Relaxed structures from a DFT study of P on Se's site in free-standing monolayer InSe

They can include metastable forms and reference structures, such as a clean host or a free molecule. Learned potentials proposed many of the starting structures, and made any amorphous part.

A slab (In72PSe71, charge -1), relaxed in r2SCAN+rVV10:
144
Lattice="24.0428 0 0 -12.0214 20.8217 0 0 0 21" pbc="T T F"
Se -4.007 9.248 7.747
Se -6.013 12.723 7.75
Se -2.003 12.722 7.747
Se 2.006 12.722 7.749
Se -8.018 16.197 7.749
Se 0 2.313 7.818
Se 3.984 2.321 7.776
Se 8.01 2.315 7.753
Se 12.022 2.317 7.756
Se 16.034 2.315 7.752
Se 20.06 2.319 7.772
Se -1.997 5.758 7.772
Se 1.998 5.759 7.771
Se 6.007 5.781 7.753
Se 10.016 5.785 7.757
Se 14.026 5.785 7.756
Se 18.036 5.78 7.753
Se 0.001 9.243 7.756
Se 4.008 9.249 7.752
Se 8.015 9.252 7.756
Se 12.021 9.254 7.756
Se 16.027 9.252 7.752
Se 6.014 12.723 7.755
Se 10.019 12.725 7.757
Se 14.022 12.725 7.754
Se -4.01 16.197 7.75
Se 0.001 16.196 7.75
Se 4.011 16.196 7.753
Se 8.019 16.198 7.753
Se 12.021 16.199 7.755
Se -10.035 19.681 7.779
Se -6.02 19.67 7.754
Se -2.006 19.668 7.752
Se 2.006 19.667 7.753
Se 6.019 19.67 7.761
Se 10.033 19.68 7.778
In 3.99 0.009 9.049
In 8.002 0.001 9.027
In 12.021 0.001 9.026
In 16.038 0.003 9.029
In 5.99 3.463 9.032
In 10.011 3.468 9.029
In 14.034 3.468 9.028
In 18.054 3.461 9.031
In -3.989 6.926 9.028
In 0 6.919 9.045
In 3.989 6.925 9.03
In 8.003 6.935 9.031
In 12.021 6.939 9.031
In 16.039 6.936 9.028
In -6.005 10.405 9.022
In -2.002 10.402 9.022
In 2.001 10.402 9.025
In 6.006 10.406 9.028
In 10.016 10.412 9.031
In 14.027 10.412 9.028
In -8.015 13.888 9.024
In -4.007 13.881 9.02
In 0.001 13.878 9.022
In 4.008 13.88 9.025
In 8.016 13.889 9.029
In 12.022 13.893 9.031
In -10.02 17.37 9.033
In -6.018 17.36 9.025
In -2.006 17.353 9.023
In 2.007 17.353 9.025
In 6.019 17.358 9.03
In 10.021 17.371 9.035
In -0.004 0.01 9.147
In 20.052 0.011 9.051
In -1.995 3.463 9.143
In 1.993 3.467 9.143
In 3.994 0.008 11.836
In 8.006 0.002 11.812
In 12.021 0.001 11.81
In 16.035 0.003 11.814
In 20.052 0.009 11.839
In 5.987 3.464 11.814
In 10.012 3.466 11.813
In 14.032 3.467 11.812
In 18.057 3.462 11.814
In -3.988 6.925 11.81
In 0.002 6.923 11.833
In 3.989 6.923 11.813
In 8.003 6.935 11.815
In 12.021 6.938 11.814
In 16.039 6.935 11.812
In -6.005 10.407 11.806
In -2.003 10.405 11.807
In 2.002 10.405 11.81
In 6.005 10.407 11.812
In 10.016 10.412 11.814
In 14.027 10.412 11.812
In -8.013 13.888 11.808
In -4.006 13.881 11.805
In 0 13.878 11.807
In 4.006 13.881 11.81
In 8.014 13.888 11.813
In 12.022 13.894 11.815
In -10.023 17.372 11.816
In -6.017 17.355 11.811
In -2.006 17.353 11.808
In 2.006 17.353 11.81
In 6.017 17.354 11.815
In 10.023 17.376 11.818
In 0 0.167 11.945
In -1.854 3.386 11.942
In 1.853 3.389 11.942
Se 4.02 2.313 13.102
Se 8.014 2.314 13.086
Se 12.023 2.314 13.084
Se 16.03 2.316 13.087
Se 20.024 2.314 13.106
Se -2.009 5.797 13.102
Se 2.009 5.799 13.106
Se 6.008 5.783 13.089
Se 10.016 5.783 13.086
Se 14.027 5.783 13.085
Se 18.035 5.784 13.085
Se -4.008 9.254 13.082
Se -0.001 9.265 13.085
Se 4.007 9.254 13.084
Se 8.013 9.253 13.086
Se 12.022 9.254 13.087
Se 16.031 9.255 13.083
Se -6.009 12.723 13.079
Se -2.004 12.725 13.08
Se 2.003 12.725 13.083
Se 6.01 12.724 13.084
Se 10.018 12.725 13.086
Se 14.027 12.726 13.084
Se -8.013 16.191 13.086
Se -4.007 16.193 13.08
Se 0 16.194 13.08
Se 4.006 16.193 13.085
Se 8.015 16.192 13.091
Se 12.022 16.195 13.092
Se -10.009 19.65 13.104
Se -6.003 19.659 13.092
Se -2.003 19.665 13.083
Se 2.002 19.665 13.084
Se 6.002 19.66 13.091
Se 10.009 19.65 13.11
P 0.001 2.311 13.253

A slab (In72PSe71, charge -1), relaxed in HSE06:
144
Lattice="24.2335 0 0 -12.1167 20.9868 0 0 0 21" pbc="T T F"
Se 12.117 9.327 7.747
Se 0 2.333 7.836
Se 4.014 2.337 7.792
Se 8.071 2.331 7.759
Se 12.117 2.332 7.752
Se 16.163 2.332 7.76
Se 20.22 2.337 7.793
Se -2.012 5.805 7.794
Se 2.011 5.807 7.791
Se 6.05 5.825 7.76
Se 10.094 5.828 7.75
Se 14.14 5.829 7.751
Se 18.183 5.825 7.764
Se -4.035 9.321 7.763
Se -0.001 9.316 7.773
Se 4.035 9.321 7.761
Se 8.076 9.325 7.75
Se 16.158 9.325 7.753
Se -6.058 12.825 7.755
Se -2.019 12.822 7.76
Se 2.019 12.822 7.759
Se 6.058 12.825 7.752
Se 10.098 12.828 7.75
Se 14.136 12.828 7.752
Se -8.081 16.329 7.76
Se -4.042 16.325 7.76
Se 0 16.323 7.759
Se 4.041 16.325 7.758
Se 8.081 16.329 7.758
Se 12.117 16.332 7.76
Se -10.114 19.839 7.792
Se -6.068 19.826 7.769
Se -2.023 19.822 7.758
Se 2.022 19.822 7.758
Se 6.068 19.827 7.77
Se 10.113 19.839 7.79
In 4.024 0.008 9.043
In 8.069 0.001 9.014
In 12.117 0 9.007
In 16.164 0.001 9.015
In 20.21 0.009 9.044
In 6.039 3.489 9.021
In 10.092 3.494 9.004
In 14.142 3.495 9.005
In 18.196 3.489 9.023
In -4.022 6.982 9.024
In 0 6.978 9.046
In 4.022 6.982 9.021
In 8.068 6.99 9.004
In 12.117 6.993 8.999
In 16.166 6.99 9.007
In -6.053 10.489 9.008
In -2.017 10.486 9.018
In 2.017 10.486 9.017
In 6.053 10.49 9.005
In 10.095 10.494 8.999
In 14.138 10.494 9.001
In -8.078 13.998 9.007
In -4.039 13.991 9.01
In 0 13.989 9.011
In 4.039 13.991 9.007
In 8.078 13.997 9.004
In 12.117 14.003 9.005
In -10.1 17.509 9.021
In -6.064 17.496 9.016
In -2.021 17.49 9.011
In 2.022 17.49 9.01
In 6.064 17.495 9.014
In 10.1 17.51 9.019
In -0.001 0.012 9.142
In -2.008 3.491 9.145
In 2.009 3.493 9.143
In 4.025 0.008 11.845
In 8.071 0.001 11.814
In 12.117 0 11.806
In 16.161 0.002 11.814
In 20.209 0.008 11.846
In 6.032 3.488 11.818
In 10.092 3.494 11.803
In 14.142 3.494 11.803
In 18.202 3.488 11.82
In -4.017 6.977 11.821
In 0 6.979 11.848
In 4.017 6.976 11.818
In 8.067 6.989 11.803
In 12.117 6.993 11.798
In 16.166 6.989 11.805
In -6.052 10.49 11.806
In -2.018 10.487 11.817
In 2.018 10.487 11.816
In 6.052 10.49 11.803
In 10.095 10.494 11.797
In 14.138 10.495 11.799
In -8.077 13.998 11.805
In -4.039 13.991 11.809
In 0 13.989 11.81
In 4.039 13.991 11.806
In 8.078 13.998 11.802
In 12.117 14.004 11.803
In -10.102 17.517 11.818
In -6.063 17.493 11.815
In -2.021 17.49 11.81
In 2.021 17.49 11.808
In 6.063 17.493 11.813
In 10.103 17.518 11.817
In 0 0.174 11.955
In -1.869 3.411 11.959
In 1.869 3.412 11.956
Se 12.116 9.327 13.049
Se 4.054 2.33 13.093
Se 8.082 2.334 13.061
Se 12.117 2.333 13.055
Se 16.152 2.334 13.062
Se 20.179 2.329 13.096
Se -2.025 5.844 13.097
Se 2.026 5.844 13.096
Se 6.06 5.83 13.064
Se 10.098 5.83 13.051
Se 14.135 5.83 13.052
Se 18.173 5.83 13.066
Se -4.043 9.329 13.065
Se 0 9.34 13.076
Se 4.043 9.329 13.062
Se 8.079 9.327 13.051
Se 16.154 9.327 13.054
Se -6.06 12.824 13.057
Se -2.021 12.828 13.063
Se 2.021 12.828 13.062
Se 6.06 12.824 13.055
Se 10.098 12.824 13.051
Se 14.135 12.824 13.052
Se -8.078 16.319 13.062
Se -4.037 16.321 13.062
Se 0 16.323 13.06
Se 4.038 16.32 13.06
Se 8.079 16.319 13.06
Se 12.116 16.322 13.063
Se -10.088 19.809 13.093
Se -6.047 19.814 13.074
Se -2.017 19.821 13.061
Se 2.016 19.82 13.061
Se 6.047 19.814 13.073
Se 10.088 19.809 13.094
P 0.001 2.332 13.253

A slab (In72PSe71, charge -2, net moment 1 μB), relaxed in r2SCAN+rVV10:
144
Lattice="24.0428 0 0 -12.0214 20.8217 0 0 0 21" pbc="T T F"
Se 8.01 2.315 7.745
Se 12.026 2.314 7.743
Se 16.039 2.313 7.748
Se 6.005 5.779 7.745
Se 10.018 5.784 7.74
Se 14.031 5.783 7.742
Se 4.007 9.248 7.746
Se 8.016 9.253 7.741
Se 12.025 9.255 7.74
Se 16.033 9.253 7.741
Se -6.009 12.724 7.745
Se -2.001 12.72 7.747
Se 2.007 12.721 7.747
Se 6.014 12.725 7.745
Se 10.022 12.728 7.744
Se 14.027 12.728 7.744
Se -8.016 16.201 7.749
Se -4.008 16.197 7.748
Se 0.003 16.194 7.748
Se 4.014 16.198 7.749
Se -2.004 19.667 7.747
Se 2.01 19.666 7.748
Se 0.001 2.313 7.831
Se 3.984 2.32 7.775
Se 20.068 2.322 7.783
Se -1.993 5.757 7.772
Se 1.996 5.758 7.777
Se 18.043 5.78 7.754
Se -4.001 9.245 7.752
Se 0.004 9.24 7.761
Se 8.021 16.201 7.75
Se 12.024 16.205 7.752
Se -10.035 19.686 7.778
Se -6.021 19.672 7.757
Se 6.026 19.674 7.763
Se 10.039 19.684 7.781
In 8.008 0.003 9.024
In 12.024 0.001 9.019
In 16.039 0.002 9.028
In 5.995 3.463 9.028
In 10.015 3.468 9.015
In 14.035 3.468 9.018
In 18.054 3.461 9.032
In -3.985 6.925 9.032
In 3.993 6.928 9.027
In 8.006 6.935 9.015
In 12.024 6.939 9.014
In 16.04 6.937 9.019
In -6.004 10.407 9.019
In -1.998 10.403 9.027
In 2.006 10.403 9.026
In 6.009 10.407 9.017
In 10.019 10.412 9.015
In 14.03 10.413 9.015
In -8.012 13.888 9.019
In -4.005 13.881 9.02
In 0.003 13.878 9.022
In 4.011 13.882 9.02
In 8.018 13.888 9.02
In 12.024 13.893 9.02
In -10.018 17.373 9.032
In -6.014 17.359 9.026
In -2.003 17.353 9.021
In 2.009 17.353 9.022
In 6.021 17.359 9.029
In 10.023 17.372 9.034
In 3.994 0.011 9.051
In 20.056 0.011 9.056
In 2 3.466 9.148
In 0 6.919 9.053
In 0.002 0.007 9.153
In -1.991 3.472 9.153
In 3.995 0.01 11.842
In 8.011 0.003 11.812
In 12.024 0.001 11.807
In 16.036 0.003 11.816
In 20.055 0.009 11.847
In 5.988 3.463 11.813
In 10.016 3.468 11.802
In 14.034 3.469 11.805
In 18.059 3.462 11.817
In -3.981 6.919 11.818
In 0 6.92 11.844
In 3.991 6.923 11.813
In 8.007 6.935 11.803
In 12.025 6.939 11.802
In 16.039 6.937 11.807
In -6.005 10.407 11.806
In -2.001 10.405 11.815
In 2.007 10.405 11.814
In 6.009 10.407 11.804
In 10.019 10.412 11.802
In 14.03 10.412 11.803
In -8.012 13.887 11.807
In -4.005 13.88 11.809
In 0.002 13.878 11.81
In 4.01 13.881 11.809
In 8.018 13.887 11.807
In 12.025 13.892 11.808
In -10.021 17.379 11.818
In -6.014 17.356 11.814
In -2.003 17.353 11.81
In 2.008 17.353 11.811
In 6.019 17.355 11.817
In 10.026 17.377 11.82
In 1.861 3.385 11.947
In 0.002 0.169 11.953
In -1.853 3.387 11.954
Se 4.026 2.314 13.112
Se 8.02 2.318 13.081
Se 12.024 2.317 13.078
Se 16.028 2.318 13.086
Se 20.024 2.316 13.115
Se -2.007 5.797 13.122
Se 2.014 5.796 13.11
Se 6.014 5.784 13.084
Se 10.02 5.785 13.075
Se 14.027 5.785 13.079
Se 18.034 5.785 13.086
Se -4.009 9.253 13.083
Se 0.003 9.263 13.091
Se 4.015 9.253 13.083
Se 8.018 9.253 13.077
Se 12.025 9.254 13.076
Se 16.03 9.255 13.081
Se -6.01 12.723 13.081
Se -2.002 12.726 13.086
Se 2.008 12.726 13.085
Se 6.016 12.722 13.08
Se 10.022 12.723 13.079
Se 14.027 12.724 13.079
Se -8.014 16.192 13.084
Se -4.005 16.193 13.084
Se 0.002 16.194 13.083
Se 4.009 16.193 13.085
Se 8.019 16.19 13.087
Se 12.025 16.194 13.089
Se -10.007 19.653 13.115
Se -5.999 19.661 13.093
Se -1.999 19.666 13.083
Se 2.003 19.666 13.086
Se 6.005 19.661 13.096
Se 10.014 19.651 13.118
P 0.006 2.315 13.26

A slab (In72PSe71, charge -2, net moment 1 μB), relaxed in r2SCAN+rVV10:
144
Lattice="24.0428 0 0 -12.0214 20.8217 0 0 0 21" pbc="T T F"
Se 8.001 2.31 7.747
Se 12.018 2.311 7.742
Se 16.032 2.311 7.749
Se 5.997 5.776 7.745
Se 10.01 5.78 7.739
Se 14.023 5.781 7.742
Se -4.01 9.243 7.75
Se 3.998 9.244 7.747
Se 8.007 9.25 7.74
Se 16.025 9.249 7.743
Se 12.017 9.252 7.74
Se -6.018 12.72 7.744
Se -2.01 12.716 7.748
Se 1.998 12.717 7.748
Se 6.007 12.722 7.743
Se 10.014 12.724 7.742
Se 14.019 12.724 7.744
Se -4.018 16.193 7.749
Se -0.006 16.191 7.746
Se 4.006 16.194 7.747
Se -2.013 19.663 7.748
Se 2.003 19.663 7.747
Se -0.007 2.309 7.829
Se 3.975 2.316 7.778
Se 20.058 2.317 7.778
Se -2.001 5.754 7.783
Se 1.989 5.754 7.778
Se 18.034 5.775 7.751
Se -0.007 9.237 7.755
Se -8.025 16.197 7.75
Se 8.014 16.198 7.751
Se 12.015 16.201 7.754
Se -10.043 19.682 7.785
Se -6.029 19.667 7.756
Se 6.02 19.67 7.766
Se 10.032 19.681 7.777
In 16.03 0 9.029
In 5.986 3.461 9.028
In 10.007 3.464 9.015
In 14.026 3.465 9.017
In 18.047 3.458 9.032
In -3.998 6.924 9.033
In 3.987 6.924 9.028
In 7.999 6.932 9.015
In 12.016 6.935 9.013
In 16.033 6.932 9.019
In -2.006 10.398 9.026
In 1.994 10.398 9.025
In 6 10.404 9.015
In 10.01 10.409 9.014
In 14.022 10.409 9.016
In 18.032 10.404 9.019
In -4.015 13.876 9.02
In -0.006 13.875 9.021
In 4.003 13.878 9.019
In 8.01 13.884 9.019
In 12.016 13.888 9.021
In 16.023 13.884 9.02
In -2.012 17.348 9.021
In 2 17.349 9.021
In -10.026 17.367 9.035
In -6.024 17.355 9.027
In 6.011 17.352 9.03
In 10.015 17.371 9.034
In -4.023 20.819 9.025
In -0.005 20.819 9.018
In 3.988 0.006 9.054
In 20.05 0.008 9.056
In 1.99 3.462 9.148
In -0.004 6.921 9.053
In 24.033 0.005 9.152
In 22.04 3.461 9.152
In 3.989 0.006 11.845
In 8.002 -0.001 11.813
In 16.028 0 11.817
In 20.051 0.008 11.847
In 5.981 3.461 11.813
In 10.008 3.464 11.802
In 14.025 3.465 11.805
In 18.053 3.458 11.818
In -3.994 6.919 11.818
In -0.004 6.921 11.844
In 3.984 6.918 11.814
In 7.999 6.931 11.802
In 12.016 6.935 11.801
In 16.032 6.931 11.807
In -2.007 10.4 11.815
In 1.997 10.401 11.813
In 6.001 10.405 11.803
In 10.011 10.408 11.802
In 14.021 10.408 11.804
In 18.031 10.404 11.807
In -4.014 13.877 11.808
In -0.005 13.876 11.809
In 4.003 13.879 11.808
In 8.01 13.883 11.807
In 12.015 13.888 11.809
In 16.023 13.883 11.808
In -2.011 17.349 11.809
In 2 17.349 11.81
In -10.029 17.373 11.82
In -6.022 17.353 11.816
In 6.01 17.351 11.818
In 10.018 17.376 11.82
In -0.003 20.819 11.807
In 1.85 3.381 11.947
In -0.007 0.165 11.95
In -1.862 3.383 11.95
Se 4.017 2.312 13.111
Se 8.011 2.314 13.08
Se 12.016 2.313 13.078
Se 16.02 2.315 13.086
Se 20.017 2.311 13.118
Se -2.015 5.794 13.113
Se 2.007 5.792 13.111
Se 6.007 5.781 13.085
Se 10.012 5.781 13.075
Se 14.018 5.781 13.078
Se 18.026 5.78 13.088
Se 8.009 9.249 13.076
Se 12.015 9.25 13.076
Se 16.022 9.25 13.079
Se -4.016 9.251 13.085
Se -0.004 9.261 13.096
Se 4.006 9.25 13.08
Se -6.018 12.719 13.082
Se -2.01 12.722 13.083
Se 2.001 12.722 13.082
Se 6.007 12.719 13.079
Se 10.013 12.719 13.08
Se 14.019 12.72 13.08
Se -8.02 16.187 13.087
Se -4.012 16.19 13.084
Se -0.005 16.191 13.083
Se 4 16.19 13.087
Se 8.011 16.186 13.087
Se 12.015 16.191 13.089
Se -10.015 19.65 13.113
Se 10.006 19.649 13.122
Se -6.006 19.657 13.098
Se -2.006 19.663 13.082
Se 1.996 19.661 13.086
Se 5.999 19.658 13.091
P -0.006 2.309 13.261

A slab (In72PSe71, charge +2, net moment 1 μB), relaxed in HSE06:
144
Lattice="24.2335 0 0 -12.1167 20.9868 0 0 0 21" pbc="T T F"
Se 0.151 2.245 7.549
Se 4.208 2.305 7.531
Se -9.989 19.688 7.531
Se 2.02 5.954 7.681
Se -5.995 19.785 7.716
Se 9.99 19.758 7.683
Se 8.16 2.354 7.766
Se 10.138 5.837 7.847
Se 6.087 5.858 7.777
Se 8.091 9.336 7.835
Se 4.051 9.359 7.829
Se 6.059 12.824 7.85
Se 10.096 12.809 7.838
Se -8.056 16.241 7.763
Se 8.056 16.297 7.83
Se 12.107 16.285 7.78
Se 12.196 2.358 7.873
Se 14.189 5.828 7.931
Se -0.006 9.302 7.911
Se 12.138 9.314 7.873
Se 16.184 9.282 7.931
Se -6.041 12.744 7.87
Se -2.007 12.757 7.891
Se 2.035 12.808 7.857
Se 14.151 12.786 7.851
Se -4.026 16.263 7.934
Se 4.062 16.318 7.857
Se -1.961 19.84 7.935
Se 2.085 19.845 7.894
Se 6.077 19.838 7.912
Se 16.273 2.358 8
Se 18.236 5.794 8.029
Se -4.002 9.212 7.999
Se 0.052 16.293 7.967
Se 20.382 2.372 8.233
Se -1.96 5.647 8.232
In 2.203 3.521 8.693
In 12.189 20.816 8.693
In 4.041 -0.001 8.838
In 8.049 0.046 9.024
In 6.096 3.501 8.97
In 4.055 7.006 9.023
In -10.079 17.456 8.97
In -6.113 17.491 9.022
In -2.002 17.479 9.047
In 10.095 17.47 9.024
In 12.206 0.051 9.135
In 10.14 3.512 9.096
In 8.098 7.004 9.075
In 12.135 6.996 9.141
In 2.042 10.48 9.121
In 6.076 10.494 9.101
In 10.106 10.486 9.107
In 14.144 10.475 9.141
In -4.039 13.888 9.133
In 0.02 13.905 9.137
In 16.168 13.948 9.095
In 4.054 13.982 9.117
In 8.084 13.975 9.102
In 12.119 13.969 9.075
In 2.105 17.515 9.139
In 6.08 17.476 9.123
In 16.205 0.007 9.203
In -1.571 3.239 9.228
In 14.19 3.511 9.187
In 0.096 6.994 9.178
In 16.18 6.981 9.226
In -2.001 10.448 9.201
In 18.192 10.441 9.186
In 8.127 20.905 9.179
In 18.239 3.513 9.338
In 20.214 6.933 9.336
P -0.452 2.593 11.515
In 2.005 3.64 11.467
In 11.986 20.929 11.467
In 3.946 0.054 11.643
In 7.978 0.065 11.816
In 5.969 3.509 11.776
In 4.03 6.998 11.834
In -6.165 17.543 11.816
In 10.09 17.496 11.834
In 14.084 17.562 11.776
In 12.152 0.053 11.929
In 10.051 3.514 11.895
In 8.064 6.999 11.874
In 12.091 7.006 11.942
In 2.034 10.492 11.926
In 6.063 10.489 11.902
In 10.087 10.497 11.91
In 14.113 10.508 11.942
In -4.067 13.933 11.928
In 0.008 13.923 11.933
In 4.049 13.985 11.918
In 8.082 13.989 11.902
In 12.106 14.001 11.875
In 16.122 14.025 11.895
In -2.038 17.5 11.947
In 2.083 17.516 11.934
In 6.065 17.477 11.927
In 16.158 0.006 12.002
In 14.092 3.516 11.989
In 0.043 7.033 11.979
In 16.113 7.02 12.031
In -2.023 10.488 12.001
In 18.138 10.523 11.988
In 8.067 20.932 11.98
In 18.066 3.558 12.125
In 20.088 7.06 12.125
Se 3.839 2.365 12.906
In 22.045 3.595 12.923
Se -10.225 19.978 12.906
Se -4.114 16.353 13.03
Se -6.188 19.895 13.007
Se -2.083 19.871 13.031
Se 7.974 2.361 13.091
Se 2.034 5.723 13.081
Se 6.023 5.803 13.079
Se 4.042 9.293 13.147
Se 0.002 16.322 13.078
Se 8.109 16.337 13.147
Se -8.154 16.399 13.092
Se 12.123 16.367 13.077
Se 10.198 19.862 13.081
Se 12.047 2.35 13.206
Se 10.057 5.829 13.163
Se 14.087 5.84 13.246
Se 0.024 9.348 13.24
Se 8.07 9.315 13.156
Se 12.096 9.339 13.189
Se 16.122 9.365 13.245
Se -2.032 12.845 13.22
Se 2.037 12.818 13.197
Se 6.065 12.821 13.164
Se 10.104 12.838 13.154
Se -6.108 12.877 13.207
Se 14.118 12.861 13.159
Se 4.054 16.311 13.197
Se 1.997 19.822 13.22
Se 6.053 19.79 13.241
Se 16.069 2.317 13.301
Se -4.069 9.41 13.3
Se 18.106 5.87 13.391
Se 19.982 2.219 13.469
Se -2.028 6.07 13.468

A slab (In72PSe71, charge +2, net moment 1 μB), relaxed in HSE06:
144
Lattice="24.2335 0 0 -12.1167 20.9868 0 0 0 21" pbc="T T F"
Se 0.153 2.322 7.477
Se 4.23 2.319 7.493
Se -9.949 19.698 7.638
Se 2.029 5.975 7.661
Se -5.953 19.773 7.693
Se 8.169 2.337 7.777
Se 10.14 5.84 7.849
Se 6.096 5.867 7.771
Se 8.09 9.347 7.841
Se 4.048 9.383 7.829
Se -8.03 16.248 7.767
Se -3.996 16.284 7.832
Se 12.096 16.278 7.782
Se -1.952 19.81 7.832
Se 12.189 2.339 7.893
Se 14.182 5.826 7.942
Se -0.012 9.331 7.898
Se 12.136 9.321 7.883
Se 16.182 9.294 7.94
Se -6.027 12.766 7.889
Se -2.009 12.792 7.902
Se 2.018 12.837 7.876
Se 6.054 12.84 7.865
Se 10.087 12.817 7.858
Se 14.15 12.791 7.859
Se 0.026 16.316 7.879
Se 4.045 16.337 7.901
Se 8.045 16.314 7.863
Se 2.06 19.836 7.921
Se 6.061 19.842 7.943
Se 9.985 19.78 7.906
Se 16.252 2.348 8.021
Se 18.218 5.808 8.027
Se -4.007 9.242 7.989
Se 20.335 2.367 8.198
Se -1.975 5.704 8.172
In -12.01 20.922 8.542
In 2.246 3.552 8.651
In 4.17 0.036 8.843
In 6.125 3.506 8.959
In 4.072 7.03 9.011
In 14.172 17.381 8.979
In -6.029 17.47 9.018
In -3.99 20.984 9.02
In 12.135 0.006 9.144
In -1.635 3.301 9.12
In 10.142 3.51 9.1
In 0.097 7.026 9.148
In 8.108 7.011 9.075
In 2.032 10.512 9.121
In 6.075 10.506 9.109
In 10.105 10.486 9.12
In -8.056 13.95 9.101
In -4.025 13.977 9.134
In 0.004 13.991 9.145
In 4.039 13.992 9.137
In 8.072 13.974 9.126
In 12.122 13.952 9.091
In 10.099 17.381 9.096
In -2.003 17.485 9.105
In 14.162 3.507 9.204
In 12.13 7 9.151
In 16.16 6.997 9.235
In -6.043 10.467 9.193
In -2.007 10.492 9.196
In 14.142 10.479 9.153
In 2.02 17.49 9.159
In 6.053 17.479 9.166
In 4.037 20.982 9.229
In 18.202 3.535 9.334
In 20.192 6.97 9.318
In 8.015 20.965 9.269
P -0.483 2.647 11.393
In 2.057 3.65 11.423
In 24.038 0.057 11.527
In 4.055 0.076 11.631
In 8.048 0.013 11.821
In 5.997 3.509 11.768
In 4.041 7.009 11.82
In -6.084 17.516 11.818
In 14.095 17.475 11.771
In 12.073 0.007 11.944
In 10.051 3.51 11.899
In 0.045 7.047 11.945
In 8.07 7.002 11.875
In 2.019 10.511 11.924
In 6.056 10.491 11.91
In 10.085 10.493 11.922
In -4.056 14.018 11.934
In -0.014 14.003 11.946
In 4.026 13.985 11.937
In 8.066 13.98 11.93
In 12.108 13.982 11.896
In 16.132 14.024 11.903
In 10.079 17.419 11.891
In -2.044 17.503 11.905
In 14.067 3.51 12.004
In 12.086 7.007 11.953
In 16.101 7.028 12.04
In -2.029 10.522 11.995
In 14.114 10.509 11.954
In 18.142 10.539 11.994
In 1.99 17.488 11.96
In 6.028 17.469 11.97
In 3.984 20.978 12.031
In 18.036 3.569 12.126
In 20.076 7.073 12.107
In 7.964 20.955 12.056
Se -10.239 19.995 12.724
Se 3.84 2.37 12.898
In 22.008 3.575 12.882
Se 2.025 5.712 13.044
Se -6.165 19.882 13.016
Se 10.162 19.868 13.03
Se 7.973 2.341 13.075
Se 6.021 5.803 13.07
Se 4.028 9.292 13.142
Se -8.128 16.41 13.092
Se -4.098 16.375 13.14
Se 12.135 16.351 13.126
Se -2.098 19.841 13.149
Se 12.033 2.334 13.208
Se 10.051 5.829 13.171
Se 0.012 9.34 13.226
Se 8.063 9.315 13.163
Se 12.094 9.342 13.201
Se 2.008 12.824 13.197
Se 6.051 12.816 13.183
Se 10.098 12.836 13.171
Se -6.093 12.891 13.199
Se -2.041 12.861 13.216
Se 14.125 12.862 13.175
Se -0.043 16.337 13.195
Se 4.014 16.31 13.211
Se 8.081 16.327 13.199
Se 1.954 19.813 13.236
Se 16.06 2.32 13.312
Se 14.082 5.841 13.257
Se -4.064 9.407 13.295
Se 16.126 9.371 13.253
Se 5.996 19.778 13.303
Se 18.108 5.876 13.389
Se -2.021 6.042 13.419
Se 19.958 2.238 13.523
